Relaxed structures from a DFT study of the C54 TiSi2(001) / 4 atomic planes of bcc Mo(110) / C54 TiSi2(001) junction

They can include metastable forms and reference structures, such as a clean host or a free molecule. Learned potentials proposed many of the starting structures, and made any amorphous part.

The stack (44 Mo, 80 Si and 40 Ti atoms), relaxed in r2SCAN under constraints:
164
Lattice="8.2385 0 0 0.2349 9.4875 0 0 0 42" pbc="T T F"
Si 0.702 1.216 6.5
Si 3.476 1.156 6.5
Ti 6.208 1.186 6.505
Si 7.654 3.528 6.5
Ti 2.148 3.558 6.505
Si 4.88 3.587 6.5
Si 3.594 5.9 6.5
Ti 6.326 5.93 6.505
Si 0.819 5.959 6.5
Ti 2.265 8.302 6.505
Si 4.997 8.331 6.5
Si 7.772 8.272 6.5
Ti 0 0 8.625
Si 2.732 0.03 8.63
Si 1.446 2.342 8.63
Ti 4.178 2.372 8.625
Si 6.91 2.401 8.63
Ti 0.117 4.744 8.625
Si 5.624 4.714 8.63
Si 2.849 4.773 8.63
Si 1.564 7.086 8.63
Ti 4.295 7.116 8.625
Si 7.027 7.145 8.63
Si 5.742 9.458 8.63
Ti 4.129 0.016 10.775
Si 6.857 0.064 10.759
Si 5.587 2.349 10.803
Ti 0.067 2.374 10.77
Si 2.786 2.42 10.779
Si 1.509 4.696 10.779
Ti 4.229 4.742 10.77
Si 6.947 4.766 10.803
Si 2.9 7.147 10.771
Si 5.677 7.053 10.759
Ti 8.405 7.1 10.775
Si 1.63 9.456 10.771
Ti 6.385 8.302 12.831
Ti 2.117 1.177 12.914
Si 4.829 1.236 12.932
Si 7.641 1.156 12.898
Si 3.546 3.531 12.909
Si 0.749 3.584 12.909
Ti 2.179 5.938 12.914
Si 7.706 5.879 12.932
Si 4.893 5.959 12.898
Si 0.859 8.326 12.877
Si 3.67 8.277 12.876
Ti 6.267 3.558 13.026
Si 7.69 8.111 14.936
Si 5.077 8.491 14.933
Ti 6.354 1.229 15.034
Ti 2.148 3.558 15.018
Ti 6.18 5.885 15.034
Ti 2.266 8.302 15.001
Si 0.825 1.085 15.073
Si 3.471 6.031 15.072
Si 3.471 1.167 15.194
Si 4.782 3.531 15.231
Si 7.753 3.584 15.23
Si 0.827 5.95 15.193
Mo 5.324 0.877 17.328
Mo 0.158 1.936 17.275
Mo 3.264 2.681 17.345
Mo 6.268 3.56 17.333
Mo 1.034 4.439 17.345
Mo 4.14 5.185 17.274
Mo 7.212 6.245 17.326
Mo 4.833 7.765 17.252
Mo 7.94 8.844 17.252
Mo 2.39 0.12 17.354
Mo 1.908 7 17.353
Mo 3.946 0.514 19.522
Mo 6.948 1.412 19.52
Mo 1.737 2.279 19.533
Mo 4.764 3.112 19.539
Mo 7.773 4.009 19.539
Mo 2.561 4.841 19.533
Mo 5.589 5.709 19.52
Mo 0.352 6.607 19.521
Mo 3.376 7.417 19.522
Mo 6.386 8.304 19.492
Mo 1.158 9.19 19.523
Mo 2.443 0.097 21.717
Mo 5.471 0.965 21.73
Mo 0.234 1.863 21.728
Mo 3.258 2.673 21.727
Mo 1.04 4.446 21.726
Mo 4.064 5.258 21.728
Mo 7.066 6.155 21.729
Mo 1.855 7.023 21.716
Mo 4.881 7.856 21.71
Mo 7.89 8.752 21.71
Mo 6.269 3.56 21.758
Mo 7.095 1.501 23.924
Mo 1.79 2.255 23.896
Mo 2.508 4.863 23.896
Mo 5.442 5.621 23.922
Mo 3.381 7.424 23.904
Mo 6.386 8.304 23.916
Mo 1.151 9.183 23.905
Mo 4.023 0.441 23.975
Mo 4.716 3.021 23.997
Mo 7.823 4.101 23.997
Mo 0.275 6.68 23.975
Si 4.899 8.273 26.018
Si 7.871 8.325 26.02
Si 0.71 1.204 26.057
Si 3.589 5.909 26.056
Ti 6.063 1.139 26.216
Si 3.354 1.285 26.179
Ti 2.149 3.557 26.249
Si 0.942 5.826 26.176
Ti 6.472 5.971 26.216
Ti 2.265 8.299 26.232
Si 7.572 3.364 26.313
Si 4.959 3.745 26.318
Ti 6.385 8.299 28.224
Si 7.589 1.133 28.318
Ti 2.062 1.192 28.337
Ti 2.235 5.919 28.335
Si 4.947 5.978 28.318
Si 0.867 8.326 28.341
Si 3.664 8.273 28.341
Si 4.776 1.213 28.352
Si 3.553 3.531 28.374
Si 0.742 3.58 28.373
Ti 6.268 3.555 28.419
Si 7.759 5.898 28.352
Si 6.83 0.02 30.447
Si 5.705 7.091 30.447
Si 5.56 2.306 30.491
Si 2.783 2.401 30.479
Ti 8.288 2.354 30.475
Si 1.513 4.71 30.479
Ti 4.247 4.758 30.475
Si 6.975 4.805 30.492
Ti 0.185 7.115 30.48
Si 2.904 7.161 30.471
Si 1.627 9.437 30.472
Ti 4.347 9.483 30.481
Si 2.732 0.027 32.62
Si 1.447 2.34 32.62
Ti 4.179 2.369 32.625
Si 6.91 2.399 32.62
Ti 0.118 4.741 32.625
Si 5.625 4.712 32.62
Si 2.85 4.771 32.62
Si 1.564 7.084 32.62
Ti 4.296 7.113 32.625
Si 7.028 7.143 32.62
Ti 0.235 9.485 32.625
Si 5.742 9.456 32.62
Ti 6.209 1.184 34.746
Ti 2.148 3.555 34.746
Ti 6.326 5.927 34.746
Ti 2.266 8.299 34.746
Si 0.702 1.213 34.75
Si 3.477 1.154 34.75
Si 7.655 3.526 34.75
Si 4.88 3.585 34.75
Si 3.594 5.898 34.75
Si 0.82 5.957 34.75
Si 4.998 8.329 34.75
Si 7.772 8.27 34.75

The stack (44 Mo, 80 Si and 40 Ti atoms), relaxed in r2SCAN under constraints:
164
Lattice="8.2385 0 0 0.2349 9.4875 0 0 0 42" pbc="T T F"
Si 0.702 1.216 6.5
Si 3.476 1.156 6.5
Ti 6.208 1.186 6.505
Si 7.654 3.528 6.5
Ti 2.148 3.558 6.505
Si 4.88 3.587 6.5
Si 3.594 5.9 6.5
Ti 6.326 5.93 6.505
Si 0.819 5.959 6.5
Ti 2.265 8.302 6.505
Si 4.997 8.331 6.5
Si 7.772 8.272 6.5
Ti 0 0 8.625
Si 2.732 0.03 8.63
Si 1.446 2.342 8.63
Ti 4.178 2.372 8.625
Si 6.91 2.401 8.63
Ti 0.117 4.744 8.625
Si 5.624 4.714 8.63
Si 2.849 4.773 8.63
Si 1.564 7.086 8.63
Ti 4.295 7.116 8.625
Si 7.027 7.145 8.63
Si 5.742 9.458 8.63
Ti 4.128 0.002 10.772
Si 6.847 0.046 10.781
Si 5.57 2.323 10.778
Si 2.771 2.394 10.806
Ti 8.29 2.37 10.771
Si 1.5 4.682 10.76
Ti 4.229 4.729 10.779
Si 6.962 4.776 10.77
Ti 0.187 7.133 10.776
Si 5.692 7.084 10.776
Si 2.914 7.18 10.76
Si 1.644 9.464 10.804
Ti 2.214 5.928 12.835
Si 4.811 1.212 12.911
Si 7.607 1.16 12.91
Si 3.53 3.508 12.938
Si 0.718 3.584 12.9
Ti 6.24 3.566 12.91
Si 7.729 5.906 12.874
Si 4.919 5.955 12.887
Si 0.888 8.348 12.935
Si 3.701 8.269 12.902
Ti 6.414 8.294 12.924
Ti 2.089 1.184 13.029
Si 0.895 6.113 14.921
Ti 6.207 1.186 15.018
Ti 2.002 3.514 15.038
Si 3.508 5.732 14.961
Ti 6.337 5.936 15.01
Ti 2.412 8.345 15.039
Si 7.536 3.655 15.058
Si 5.12 8.194 15.09
Si 0.598 1.159 15.236
Si 3.582 1.211 15.223
Si 4.903 3.589 15.189
Si 7.777 8.29 15.207
Mo 2.096 1.217 17.327
Mo 5.098 2.103 17.345
Mo 8.208 2.847 17.272
Mo 3.039 3.903 17.325
Mo 0.659 5.43 17.251
Mo 3.763 6.509 17.266
Mo 1.386 8.029 17.336
Mo 4.455 9.087 17.279
Mo 7.327 0.335 17.356
Mo 5.97 4.658 17.358
Mo 6.685 7.26 17.363
Mo 0.589 0.781 19.533
Mo 3.6 1.658 19.532
Mo 6.633 2.51 19.528
Mo 1.419 3.375 19.509
Mo 4.422 4.271 19.527
Mo 7.448 5.086 19.526
Mo 2.216 5.959 19.499
Mo 5.223 6.854 19.533
Mo 8.245 7.667 19.529
Mo 3.013 8.545 19.526
Mo 6.032 9.431 19.533
Mo 7.31 0.367 21.723
Mo 2.105 1.219 21.719
Mo 5.116 2.097 21.718
Mo 8.147 2.933 21.719
Mo 2.927 3.82 21.725
Mo 5.934 4.698 21.723
Mo 0.717 5.51 21.719
Mo 6.731 7.278 21.725
Mo 1.518 8.094 21.724
Mo 4.521 8.989 21.742
Mo 3.724 6.406 21.752
Mo 0.607 0.774 23.905
Mo 3.609 1.66 23.924
Mo 6.617 2.541 23.896
Mo 4.554 4.335 23.916
Mo 7.493 5.104 23.888
Mo 8.208 7.705 23.893
Mo 2.901 8.461 23.926
Mo 5.736 0.03 23.979
Mo 1.485 3.277 23.972
Mo 2.178 5.855 23.986
Mo 5.281 6.935 24
Si 2.123 1.663 26.028
Si 5.106 1.715 26.015
Si 6.402 4.073 26.045
Si 1.037 8.773 26.061
Ti 7.737 1.688 26.233
Ti 3.528 4.017 26.212
Si 0.82 4.168 26.162
Ti 7.842 6.427 26.241
Si 6.642 8.707 26.192
Ti 3.938 8.848 26.213
Si 5.044 6.248 26.329
Si 2.431 6.63 26.292
Ti 3.615 1.69 28.222
Si 0.893 1.661 28.34
Si 6.336 1.714 28.341
Si 5.052 4.013 28.316
Si 2.238 4.092 28.349
Ti 7.764 4.067 28.328
Ti 7.938 8.795 28.34
Si 2.409 8.854 28.313
Si 1.02 6.407 28.364
Ti 3.726 6.433 28.416
Si 6.448 6.456 28.377
Si 5.222 8.777 28.351
Si 2.934 0.479 30.445
Si 4.295 2.896 30.447
Si 0.134 0.55 30.473
Ti 5.653 0.503 30.48
Si 7.096 2.827 30.47
Ti 1.577 2.871 30.479
Si 3.025 5.181 30.491
Ti 5.753 5.228 30.475
Si 0.247 5.276 30.475
Ti 1.711 7.632 30.472
Si 7.216 7.585 30.481
Si 4.439 7.679 30.491
Ti 1.525 0.501 32.625
Si 4.257 0.531 32.621
Si 7.032 0.471 32.621
Si 2.971 2.843 32.621
Si 0.196 2.902 32.621
Ti 5.703 2.873 32.625
Ti 1.643 5.245 32.625
Si 7.149 5.215 32.621
Si 4.374 5.274 32.621
Si 0.314 7.646 32.621
Si 3.089 7.587 32.621
Ti 5.821 7.617 32.625
Ti 7.733 1.687 34.746
Ti 3.673 4.059 34.746
Ti 7.851 6.431 34.746
Ti 3.79 8.803 34.746
Si 2.227 1.716 34.751
Si 5.002 1.657 34.751
Si 0.941 4.029 34.751
Si 6.405 4.088 34.751
Si 5.119 6.401 34.751
Si 2.344 6.46 34.751
Si 1.059 8.773 34.751
Si 6.522 8.832 34.751

The stack (44 Mo, 80 Si and 40 Ti atoms), relaxed in r2SCAN under constraints:
164
Lattice="8.2385 0 0 0.2349 9.4875 0 0 0 42" pbc="T T F"
Si 0.702 1.216 6.5
Si 3.476 1.156 6.5
Ti 6.208 1.186 6.505
Si 7.654 3.528 6.5
Ti 2.148 3.558 6.505
Si 4.88 3.587 6.5
Si 3.594 5.9 6.5
Ti 6.326 5.93 6.505
Si 0.819 5.959 6.5
Ti 2.265 8.302 6.505
Si 4.997 8.331 6.5
Si 7.772 8.272 6.5
Ti 0 0 8.625
Si 2.732 0.03 8.63
Si 1.446 2.342 8.63
Ti 4.178 2.372 8.625
Si 6.91 2.401 8.63
Ti 0.117 4.744 8.625
Si 5.624 4.714 8.63
Si 2.849 4.773 8.63
Si 1.564 7.086 8.63
Ti 4.295 7.116 8.625
Si 7.027 7.145 8.63
Si 5.742 9.458 8.63
Si 6.829 0.024 10.802
Si 5.56 2.309 10.759
Si 2.783 2.405 10.772
Ti 8.288 2.356 10.775
Si 1.513 4.712 10.77
Ti 4.246 4.76 10.776
Si 6.974 4.807 10.76
Ti 0.184 7.118 10.769
Si 5.704 7.093 10.803
Si 2.903 7.163 10.778
Si 1.626 9.441 10.779
Ti 4.346 9.486 10.77
Ti 6.267 3.558 12.833
Si 7.588 1.135 12.933
Ti 2.061 1.195 12.915
Si 4.775 1.216 12.9
Si 3.557 3.533 12.88
Si 0.744 3.582 12.876
Ti 2.236 5.921 12.913
Si 7.761 5.899 12.897
Si 4.947 5.98 12.933
Si 0.867 8.329 12.908
Si 3.664 8.273 12.907
Ti 6.385 8.302 13.026
Si 7.578 3.368 14.932
Si 4.966 3.753 14.945
Ti 6.062 1.142 15.036
Ti 2.149 3.553 15.003
Ti 6.476 5.98 15.033
Ti 2.265 8.3 15.016
Si 3.353 1.281 15.076
Si 0.943 5.823 15.069
Si 0.708 1.201 15.197
Si 3.583 5.909 15.193
Si 4.89 8.274 15.228
Si 7.878 8.336 15.229
Mo 4.023 0.426 17.277
Mo 7.094 1.48 17.33
Mo 4.715 3.002 17.258
Mo 7.815 4.084 17.256
Mo 5.441 5.606 17.316
Mo 0.267 6.671 17.268
Mo 6.383 8.293 17.324
Mo 1.792 2.244 17.358
Mo 2.506 4.847 17.355
Mo 3.377 7.41 17.351
Mo 1.152 9.175 17.352
Mo 2.445 0.091 19.541
Mo 5.466 0.965 19.521
Mo 0.23 1.837 19.528
Mo 3.257 2.657 19.529
Mo 6.264 3.54 19.491
Mo 1.036 4.419 19.52
Mo 4.061 5.245 19.514
Mo 7.064 6.137 19.507
Mo 1.852 7.01 19.523
Mo 4.885 7.864 19.528
Mo 7.888 8.736 19.543
Mo 4.754 3.093 21.738
Mo 7.771 3.979 21.706
Mo 2.556 4.813 21.698
Mo 5.566 5.704 21.682
Mo 0.35 6.577 21.693
Mo 3.388 7.447 21.715
Mo 6.383 8.32 21.745
Mo 3.936 0.517 21.767
Mo 6.956 1.393 21.752
Mo 1.74 2.251 21.752
Mo 1.147 9.144 21.753
Mo 4.042 5.283 23.815
Mo 7.094 6.159 23.826
Mo 1.948 6.968 23.794
Mo 2.3 0.035 23.942
Mo 0.241 1.807 23.901
Mo 6.255 3.579 23.939
Mo 5.394 0.989 24.017
Mo 3.246 2.682 23.982
Mo 1.053 4.403 23.982
Mo 4.924 7.865 24.009
Mo 7.828 8.731 24.105
Si 7.797 4.946 25.918
Si 1.62 2.594 26.028
Si 2.603 4.897 25.971
Si 3.563 7.21 25.966
Si 4.771 2.477 26.07
Si 6.602 7.196 26.102
Si 0.532 0.253 26.235
Ti 5.231 4.948 26.176
Ti 1.003 7.086 26.172
Si 5.99 0.173 26.32
Ti 3.254 0.434 26.308
Ti 7.294 2.508 26.281
Ti 3.15 3.313 28.159
Si 0.434 3.254 28.341
Si 5.852 3.385 28.313
Si 1.814 5.748 28.271
Ti 7.254 5.743 28.268
Si 4.467 0.917 28.421
Si 1.724 0.972 28.366
Si 4.413 5.743 28.39
Si 0.449 8.113 28.403
Ti 3.178 8.077 28.437
Si 6.15 8.173 28.353
Ti 7.216 0.976 28.484
Si 2.445 2.166 30.457
Ti 5.161 2.175 30.483
Si 7.894 2.251 30.532
Ti 1.079 4.548 30.461
Si 6.571 4.525 30.452
Si 3.808 4.562 30.459
Si 2.502 6.832 30.5
Ti 5.258 6.938 30.472
Si 7.998 6.937 30.478
Ti 1.218 9.284 30.516
Si 3.937 9.321 30.532
Si 6.72 9.254 30.554
Si 6.538 2.138 32.648
Si 3.763 2.197 32.648
Si 2.477 4.51 32.648
Si 7.941 4.569 32.648
Si 3.88 6.941 32.648
Si 6.655 6.882 32.648
Si 2.595 9.254 32.648
Si 8.058 9.313 32.648
Ti 1.031 2.167 32.653
Ti 5.209 4.539 32.653
Ti 1.148 6.911 32.653
Ti 5.326 9.283 32.653
Si 0.329 0.952 34.778
Ti 3.061 0.982 34.774
Si 5.793 1.011 34.778
Si 4.507 3.324 34.778
Si 1.732 3.383 34.778
Ti 7.239 3.353 34.774
Si 0.447 5.696 34.778
Ti 3.179 5.725 34.774
Si 5.91 5.755 34.778
Si 1.85 8.127 34.778
Si 4.625 8.068 34.778
Ti 7.357 8.097 34.774

The stack (44 Mo, 80 Si and 40 Ti atoms), relaxed in r2SCAN under constraints:
164
Lattice="8.2385 0 0 0.2349 9.4875 0 0 0 42" pbc="T T F"
Si 0.702 1.216 6.5
Si 3.476 1.156 6.5
Ti 6.208 1.186 6.505
Si 7.654 3.528 6.5
Ti 2.148 3.558 6.505
Si 4.88 3.587 6.5
Si 3.594 5.9 6.5
Ti 6.326 5.93 6.505
Si 0.819 5.959 6.5
Ti 2.265 8.302 6.505
Si 4.997 8.331 6.5
Si 7.772 8.272 6.5
Ti 0 0 8.625
Si 2.732 0.03 8.63
Si 1.446 2.342 8.63
Ti 4.178 2.372 8.625
Si 6.91 2.401 8.63
Ti 0.117 4.744 8.625
Si 5.624 4.714 8.63
Si 2.849 4.773 8.63
Si 1.564 7.086 8.63
Ti 4.295 7.116 8.625
Si 7.027 7.145 8.63
Si 5.742 9.458 8.63
Ti 4.112 -0.001 10.772
Si 6.83 0.024 10.805
Si 5.56 2.31 10.761
Si 2.783 2.405 10.773
Ti 8.288 2.357 10.778
Si 1.513 4.714 10.773
Ti 4.246 4.76 10.777
Si 6.974 4.808 10.761
Ti 0.184 7.118 10.771
Si 5.703 7.093 10.803
Si 2.904 7.163 10.78
Si 1.626 9.441 10.779
Ti 6.268 3.559 12.836
Si 7.59 1.138 12.937
Ti 2.061 1.195 12.916
Si 4.775 1.217 12.902
Si 3.554 3.534 12.881
Si 0.743 3.583 12.883
Ti 2.235 5.923 12.918
Si 7.76 5.901 12.901
Si 4.946 5.98 12.935
Si 0.867 8.329 12.912
Si 3.661 8.276 12.91
Ti 6.383 8.303 13.027
Si 7.572 3.367 14.945
Si 4.961 3.753 14.942
Ti 6.063 1.144 15.04
Ti 2.151 3.558 15.01
Ti 6.473 5.979 15.036
Ti 2.263 8.3 15.022
Si 3.355 1.286 15.073
Si 0.939 5.82 15.077
Si 0.714 1.21 15.196
Si 3.585 5.913 15.197
Si 4.896 8.277 15.234
Si 7.873 8.336 15.227
Mo 4.024 0.449 17.281
Mo 7.094 1.508 17.332
Mo 4.72 3.021 17.261
Mo 7.824 4.115 17.254
Mo 5.445 5.633 17.327
Mo 0.277 6.698 17.268
Mo 3.385 7.429 17.349
Mo 6.387 8.319 17.331
Mo 1.795 2.26 17.362
Mo 2.513 4.866 17.36
Mo 1.151 9.197 17.352
Mo 2.459 0.109 19.548
Mo 5.474 0.986 19.531
Mo 0.237 1.865 19.53
Mo 3.26 2.674 19.537
Mo 6.265 3.561 19.497
Mo 1.037 4.439 19.519
Mo 4.063 5.261 19.515
Mo 7.07 6.158 19.51
Mo 1.858 7.036 19.531
Mo 4.889 7.888 19.537
Mo 7.9 8.762 19.539
Mo 4.752 3.108 21.742
Mo 7.765 3.989 21.713
Mo 2.532 4.847 21.691
Mo 5.574 5.718 21.68
Mo 0.36 6.594 21.687
Mo 3.381 7.461 21.718
Mo 6.41 8.322 21.727
Mo 1.167 9.205 21.748
Mo 3.958 0.542 21.798
Mo 6.956 1.422 21.758
Mo 1.753 2.256 21.752
Mo 4.007 5.281 23.807
Mo 6.214 3.631 23.927
Mo 1.018 4.466 23.898
Mo 7.09 6.155 23.86
Mo 1.914 7.01 23.88
Mo 4.964 7.865 23.919
Mo 8.002 8.723 23.934
Mo 2.47 0.054 24.048
Mo 5.51 0.963 24.04
Mo 0.25 1.885 23.967
Mo 3.218 2.709 23.982
Si 5.348 5.692 25.808
Si 1.632 2.925 26.025
Si 3.616 7.63 25.997
Si 7.259 2.993 26.114
Si 8.137 5.435 26.102
Si 3.279 1.03 26.195
Ti 4.578 3.277 26.248
Ti 2.518 5.256 26.164
Si 1.037 7.631 26.178
Ti 6.669 7.794 26.214
Ti 0.313 0.741 26.372
Si 5.857 0.812 26.536
Ti 4.496 6.268 28.234
Ti 0.34 3.856 28.26
Si 3.076 3.894 28.318
Si 3.252 8.679 28.349
Si 1.677 1.395 28.428
Si 5.849 3.812 28.413
Si 1.665 6.251 28.387
Si 7.319 6.289 28.35
Si 5.876 8.652 28.447
Ti 4.358 1.508 28.513
Si 7.162 1.507 28.462
Ti 0.404 8.605 28.514
Ti 2.372 2.685 30.5
Si 7.882 2.696 30.529
Si 1.032 5.099 30.492
Si 3.785 5.057 30.457
Ti 6.536 5.073 30.516
Ti 2.472 7.441 30.526
Si 5.194 7.437 30.506
Si 3.684 0.236 30.57
Ti 6.419 0.304 30.574
Si 0.915 0.363 30.583
Si 5.102 2.755 30.566
Si 7.96 7.353 30.565
Ti 2.3 0.31 32.695
Si 5.032 0.34 32.691
Si 7.807 0.28 32.691
Si 0.971 2.711 32.691
Si 3.746 2.652 32.691
Ti 6.478 2.682 32.695
Si 7.924 5.024 32.691
Ti 2.417 5.054 32.695
Si 5.149 5.083 32.691
Si 3.864 7.396 32.691
Ti 6.595 7.426 32.695
Si 1.089 7.455 32.691
Ti 0.27 1.496 34.816
Si 3.002 1.525 34.821
Si 5.776 1.466 34.821
Si 1.716 3.838 34.821
Ti 4.448 3.868 34.816
Si 7.18 3.897 34.821
Ti 0.387 6.24 34.816
Si 5.894 6.21 34.821
Si 3.119 6.269 34.821
Si 1.833 8.582 34.821
Ti 4.565 8.612 34.816
Si 7.297 8.641 34.821

One of the parted halves (44 Mo, 40 Si and 20 Ti atoms), relaxed in r2SCAN with the first 24 atoms held:
104
Lattice="8.2385 0 0 0.2349 9.4875 0 0 0 42" pbc="T T F"
Si 0.702 1.216 6.5
Si 3.476 1.156 6.5
Ti 6.208 1.186 6.505
Si 7.654 3.528 6.5
Ti 2.148 3.558 6.505
Si 4.88 3.587 6.5
Si 3.594 5.9 6.5
Ti 6.326 5.93 6.505
Si 0.819 5.959 6.5
Ti 2.265 8.302 6.505
Si 4.997 8.331 6.5
Si 7.772 8.272 6.5
Ti 0 0 8.625
Si 2.732 0.03 8.63
Si 1.446 2.342 8.63
Ti 4.178 2.372 8.625
Si 6.91 2.401 8.63
Ti 0.117 4.744 8.625
Si 5.624 4.714 8.63
Si 2.849 4.773 8.63
Si 1.564 7.086 8.63
Ti 4.295 7.116 8.625
Si 7.027 7.145 8.63
Si 5.742 9.458 8.63
Ti 4.127 -0.001 10.77
Si 6.847 0.045 10.779
Si 5.569 2.324 10.779
Si 2.77 2.393 10.804
Ti 8.29 2.369 10.77
Si 1.499 4.679 10.76
Ti 4.228 4.725 10.776
Si 6.961 4.773 10.773
Ti 0.185 7.13 10.776
Si 5.69 7.082 10.771
Si 2.914 7.176 10.761
Si 1.643 9.463 10.804
Ti 2.206 5.927 12.834
Si 4.809 1.21 12.908
Si 7.606 1.159 12.909
Si 3.528 3.507 12.935
Si 0.714 3.587 12.902
Ti 6.239 3.565 12.917
Si 4.92 5.95 12.878
Si 7.732 5.904 12.879
Si 0.884 8.348 12.935
Si 3.697 8.27 12.902
Ti 6.411 8.29 12.915
Ti 2.089 1.184 13.027
Si 3.517 5.731 14.936
Si 0.901 6.122 14.943
Ti 6.208 1.183 15.015
Ti 2.003 3.51 15.033
Ti 6.324 5.926 15.001
Ti 2.408 8.345 15.034
Si 7.532 3.66 15.083
Si 5.117 8.194 15.077
Si 0.594 1.165 15.226
Si 3.583 1.203 15.229
Si 4.892 3.573 15.197
Si 7.756 8.278 15.195
Mo 7.325 0.29 17.349
Mo 2.088 1.176 17.326
Mo 8.198 2.79 17.278
Mo 3.034 3.86 17.329
Mo 0.649 5.372 17.253
Mo 3.756 6.465 17.253
Mo 1.377 7.975 17.329
Mo 4.45 9.048 17.278
Mo 5.09 2.062 17.351
Mo 5.965 4.621 17.365
Mo 6.682 7.221 17.363
Mo 0.582 0.737 19.533
Mo 3.591 1.613 19.534
Mo 6.621 2.458 19.531
Mo 1.406 3.334 19.515
Mo 4.411 4.219 19.525
Mo 7.432 5.038 19.525
Mo 2.204 5.919 19.493
Mo 5.215 6.801 19.524
Mo 8.236 7.62 19.525
Mo 3.002 8.505 19.515
Mo 6.026 9.381 19.53
Mo 2.086 1.175 21.747
Mo 2.9 3.769 21.745
Mo 5.919 4.626 21.748
Mo 0.701 5.479 21.744
Mo 3.706 6.359 21.744
Mo 6.727 7.21 21.747
Mo 1.507 8.068 21.745
Mo 7.306 0.307 21.753
Mo 5.105 2.043 21.753
Mo 8.125 2.894 21.75
Mo 4.521 8.943 21.751
Mo 6.608 2.475 23.848
Mo 1.389 3.326 23.848
Mo 4.41 4.192 23.849
Mo 7.42 5.065 23.849
Mo 2.204 5.919 23.844
Mo 5.226 6.772 23.848
Mo 8.236 7.644 23.849
Mo 3.017 8.511 23.848
Mo 6.038 9.362 23.848
Mo 0.582 0.736 23.85
Mo 3.59 1.613 23.85

One of the parted halves (40 Si and 20 Ti atoms), relaxed in r2SCAN with the first 24 atoms held:
60
Lattice="8.2385 0 0 0.2349 9.4875 0 0 0 42" pbc="T T F"
Ti 1.525 0.501 32.625
Si 4.257 0.531 32.621
Si 7.032 0.471 32.621
Si 2.971 2.843 32.621
Si 0.196 2.902 32.621
Ti 5.703 2.873 32.625
Ti 1.643 5.245 32.625
Si 7.149 5.215 32.621
Si 4.374 5.274 32.621
Si 0.314 7.646 32.621
Si 3.089 7.587 32.621
Ti 5.821 7.617 32.625
Ti 7.733 1.687 34.746
Ti 3.673 4.059 34.746
Ti 7.851 6.431 34.746
Ti 3.79 8.803 34.746
Si 2.227 1.716 34.751
Si 5.002 1.657 34.751
Si 0.941 4.029 34.751
Si 6.405 4.088 34.751
Si 5.119 6.401 34.751
Si 2.344 6.46 34.751
Si 1.059 8.773 34.751
Si 6.522 8.832 34.751
Si 2.161 1.722 26.214
Si 5.068 1.66 26.219
Ti 7.731 1.684 26.218
Si 0.995 4.025 26.213
Ti 3.674 4.058 26.213
Si 6.352 4.094 26.212
Si 5.185 6.395 26.214
Ti 7.853 6.434 26.218
Si 2.278 6.456 26.219
Si 1.151 8.774 26.224
Ti 3.791 8.802 26.216
Si 6.431 8.832 26.224
Ti 3.614 1.689 28.331
Ti 7.792 4.059 28.334
Ti 3.732 6.428 28.331
Ti 7.91 8.802 28.321
Si 0.882 1.657 28.352
Si 6.346 1.717 28.355
Si 5.062 4.029 28.351
Si 2.284 4.089 28.351
Si 0.999 6.4 28.355
Si 6.463 6.46 28.352
Si 2.408 8.834 28.359
Si 5.173 8.772 28.359
Si 0.128 0.535 30.479
Si 2.922 0.469 30.484
Ti 5.644 0.501 30.481
Si 7.099 2.837 30.483
Ti 1.583 2.873 30.479
Si 4.308 2.91 30.481
Si 3.038 5.208 30.481
Ti 5.762 5.245 30.479
Si 0.247 5.281 30.483
Ti 1.702 7.616 30.481
Si 4.424 7.649 30.484
Si 7.218 7.583 30.479
